Relaxed structures from a DFT study of interstitial F in SiO2 (P3221)

They can include metastable forms, forms that only their symmetry keeps from distorting, and reference structures, such as a clean host or a free molecule. Many lattices were held, and may come from another functional. Learned potentials proposed many of the starting structures, and made any amorphous part.

A supercell with the defect (1 F, 96 O and 48 Si atoms, net moment 1 μB), relaxed in HSE06:
145
Lattice="-12.2981 4.2602 0 -2.4596 -12.7805 0 7.3788 4.2602 10.8321" pbc="T T T"
Si -6.214 -10.529 0.008
Si -8.545 -6.248 0.011
Si -6.082 -1.996 0.017
Si -3.583 -6.287 0.052
Si -13.339 -6.713 0.161
O -7.056 -6.044 0.595
O -9.525 -1.807 0.627
O -7.125 2.556 0.63
O -2.143 -6.009 0.704
O -4.64 -1.71 0.663
O -12.074 2.355 0.741
O -2.461 -10.483 0.77
O -4.92 -10.071 0.826
O -11.984 -6.09 0.783
F -13.358 -8.138 0.937
O -2.233 -2.639 1.06
O -11.979 -2.532 1.146
O -4.768 1.609 1.077
O -9.558 1.815 1.082
O -4.614 -6.76 1.194
O -9.485 -6.725 1.229
O -7.078 -2.471 1.194
Si -3.735 -10.601 1.752
Si -6.087 -6.516 1.798
Si -1.109 -6.525 1.832
Si -8.547 -2.274 1.819
Si -3.616 -2.265 1.776
Si -10.963 1.982 1.836
Si -6.161 1.98 1.783
Si -10.93 -6.551 1.917
O -1.585 0.698 2.318
O -6.739 0.633 2.437
O -6.62 -7.882 2.455
O -1.63 -7.899 2.483
O -9.043 -3.659 2.469
O -4.179 -3.607 2.454
O -11.361 0.564 2.501
O -11.322 -7.943 2.628
O -6.039 -5.38 2.944
O -3.402 -1.128 2.896
O -5.985 3.084 2.942
O -3.526 -9.641 3.017
O -10.903 -5.398 3.046
O -0.991 -5.411 2.988
O -8.535 -1.165 2.992
O 1.461 -1.201 3.034
Si -2.477 0.037 3.503
Si -7.538 -8.544 3.601
Si -2.573 -8.507 3.637
Si -5.1 -4.252 3.604
Si -0.052 -4.273 3.631
Si -7.612 -0.01 3.625
Si -9.949 -4.263 3.66
Si -9.925 4.222 3.674
O -3.533 -7.368 4.235
O -0.994 -3.102 4.21
O -3.439 1.145 4.17
O 1.423 1.142 4.238
O -8.495 -7.436 4.272
O -10.856 -3.116 4.331
O -6.029 -3.119 4.267
O -8.544 1.11 4.307
O -1.509 -0.569 4.643
O -4.148 -4.879 4.744
O -4.132 3.607 4.748
O -1.653 -9.142 4.798
O -8.995 -4.899 4.794
O 0.826 -4.88 4.841
O -6.631 -0.617 4.754
O -9.084 3.606 4.912
Si -1.072 -1.955 5.339
Si -8.524 -6.304 5.422
Si -3.598 -6.246 5.386
Si -6.078 -1.98 5.405
Si -3.58 2.225 5.36
Si 1.329 2.245 5.415
Si 1.341 -6.258 5.488
Si -8.56 2.203 5.492
O -7.048 -6.104 6.025
O -2.124 -6.025 5.988
O 0.359 -1.752 6.047
O -4.614 -1.697 6.01
O -2.149 2.481 6.046
O -7.078 2.399 6.087
O 2.771 2.489 6.087
O -9.518 -1.748 6.166
O -2.133 -2.401 6.464
O -4.597 1.673 6.491
O -4.569 -6.759 6.566
O 0.314 -6.748 6.631
O -7.046 -2.485 6.591
O 0.312 1.732 6.559
O -7.067 6.014 6.599
O 2.773 -2.568 6.682
Si -3.582 -2.225 7.134
Si -6.032 -6.54 7.194
Si -1.174 -6.511 7.196
Si -6.012 1.945 7.201
Si -1.142 1.982 7.202
Si 3.778 2.003 7.247
Si -8.482 -2.284 7.278
Si 1.295 -2.267 7.254
O -4.065 -3.658 7.692
O -1.684 -7.892 7.845
O -8.981 -3.676 7.904
O 0.715 -3.621 7.898
O -6.506 0.576 7.918
O -1.656 0.606 7.859
O 3.257 0.633 7.91
O -4.046 4.863 7.874
O -5.987 -5.37 8.302
O -1.199 -5.36 8.325
O -3.511 -1.164 8.349
O -5.911 3.085 8.332
O 1.367 -1.131 8.394
O -1.079 3.109 8.352
O 3.855 3.137 8.395
O 3.92 -5.456 8.474
Si -4.997 -4.238 8.877
Si -0.27 -4.245 9.013
Si -2.599 -0.014 9.012
Si -5.009 4.236 9.003
Si -0.152 4.251 9.001
Si 2.359 -8.537 9.057
Si -7.451 -0.035 9.06
Si 2.324 -0.018 9.052
O -5.862 -3.011 9.472
O -3.552 1.127 9.636
O -5.97 5.373 9.609
O 1.474 -7.358 9.698
O -1.183 -3.094 9.667
O 1.395 1.101 9.737
O -1.085 5.382 9.652
O 3.922 -3.213 9.786
O -4.063 -4.87 10.027
O 0.599 -4.924 10.178
O 3.278 -0.689 10.165
O -6.347 -0.622 10.188
O -1.688 -0.605 10.205
O -4.114 3.619 10.191
O 0.78 3.618 10.153
O 5.73 3.587 10.213
Si -3.603 2.228 10.817
Si 6.211 2.172 10.821
Si -1.168 6.551 10.762
